Relaxed structures: Fm-3m SrS(100) on Pm-3m CsBr(100)

2 cells of SrS(100) on 2 of CsBr(100), with [010] along [011]; the film is strained by +0.2% and +0.2% in the plane and +0.2% along its normal. The learned potential PET-MAD placed the film on the substrate, for up to three pairs of terminations. DFT then relaxed up to 6 Å on each side of the interface, with the rest of the substrate held and the rest of the film rigid, and the same atoms of each slab alone.

The interface (10 Br, 10 Cs, 12 S and 12 Sr atoms), relaxed in r2SCAN+rVV10:
44
Lattice="4.2709 4.2709 0 -4.2709 4.2709 0 0 0 51.84" pbc="T T F"
Br 2.132 2.138 6.531
Cs 0 0 8.339
Cs 0.005 4.277 8.335
Br -2.133 2.137 10.381
Br 2.132 2.137 10.591
Cs 0 0 12.612
Cs 0 4.271 12.612
Br -2.135 2.135 14.747
Br 2.135 2.135 14.747
Cs 0 0 16.883
Cs 0 4.271 16.883
Br -2.135 2.135 19.018
Br 2.135 2.135 19.018
Cs 0 0 21.154
Cs 0 4.271 21.154
Br -2.138 2.141 23.198
Br 2.133 2.146 23.458
Cs 0.001 0.013 25.493
Cs -0.016 4.277 25.491
Br 2.124 6.408 27.121
S -0.01 0.026 30.176
Sr -2.147 2.161 30.203
S -0.013 4.296 30.176
Sr 2.124 2.162 30.306
Sr -0.011 0.027 33.193
S -2.147 2.162 33.212
S 2.124 2.163 33.218
Sr -0.012 4.298 33.193
S -0.011 0.028 36.212
Sr -2.147 2.163 36.212
Sr 2.124 2.163 36.212
S -0.012 4.298 36.212
Sr -0.011 0.028 39.229
S -2.147 2.163 39.229
S 2.124 2.163 39.229
Sr -0.012 4.298 39.229
S -0.008 0.032 42.233
Sr -2.142 2.167 42.248
Sr 2.129 2.167 42.248
S -0.008 4.303 42.233
Sr -0.008 0.03 45.186
S -2.143 2.167 45.23
S 2.128 2.167 45.23
Sr -0.008 4.301 45.186

The strained slab of Fm-3m SrS(100) alone (12 S and 12 Sr atoms), relaxed in r2SCAN+rVV10:
24
Lattice="4.2709 4.2709 0 -4.2709 4.2709 0 0 0 28.8" pbc="T T F"
S -0.008 0.033 6.886
Sr -2.143 2.169 6.938
Sr 2.129 2.168 6.937
S -0.008 4.306 6.888
Sr -0.009 0.033 9.873
S -2.146 2.169 9.894
S 2.126 2.17 9.893
Sr -0.009 4.303 9.874
S -0.009 0.031 12.895
Sr -2.145 2.166 12.895
Sr 2.126 2.166 12.895
S -0.009 4.301 12.895
Sr -0.009 0.031 15.913
S -2.145 2.166 15.913
S 2.126 2.166 15.913
Sr -0.009 4.301 15.913
S -0.006 0.035 18.916
Sr -2.14 2.17 18.931
Sr 2.131 2.17 18.931
S -0.006 4.306 18.916
Sr -0.005 0.033 21.869
S -2.141 2.17 21.914
S 2.13 2.17 21.914
Sr -0.005 4.304 21.869

The interface (10 Br, 10 Cs, 12 S and 12 Sr atoms), relaxed in r2SCAN+rVV10:
44
Lattice="4.2709 4.2709 0 -4.2709 4.2709 0 0 0 53.76" pbc="T T F"
Cs 0.006 8.532 7.38
Br -2.125 2.131 9.149
Br -2.134 6.403 9.146
Cs 0.006 4.268 11.177
Cs -4.267 4.268 11.428
Br -2.135 2.135 13.445
Br 2.135 2.135 13.445
Cs 0 0 15.581
Cs 0 4.271 15.581
Br -2.135 2.135 17.716
Br 2.135 2.135 17.716
Cs 0 0 19.852
Cs 0 4.271 19.852
Br -2.135 2.135 21.987
Br 2.135 2.135 21.987
Cs -0.004 4.262 23.989
Cs 4.259 4.263 24.283
Br -2.146 6.387 26.287
Br 2.114 6.385 26.291
Cs -0.019 4.235 27.855
S -0.017 8.173 31.345
S -0.018 3.916 31.368
Sr -2.161 6.049 31.38
Sr 2.127 6.049 31.379
Sr -0.018 3.911 34.35
S -2.156 6.044 34.344
S 2.12 6.044 34.344
Sr -0.018 8.178 34.331
S -0.018 3.909 37.351
Sr -2.154 6.044 37.351
Sr 2.117 6.044 37.351
S -0.018 8.179 37.351
Sr -0.018 3.909 40.368
S -2.154 6.044 40.368
S 2.117 6.044 40.368
Sr -0.018 8.179 40.368
S -0.015 3.913 43.372
Sr -2.149 6.048 43.387
Sr 2.122 6.048 43.387
S -0.015 8.184 43.372
Sr -0.015 3.911 46.325
Sr -0.014 8.182 46.325
S -2.15 6.047 46.37
S 2.121 6.047 46.37
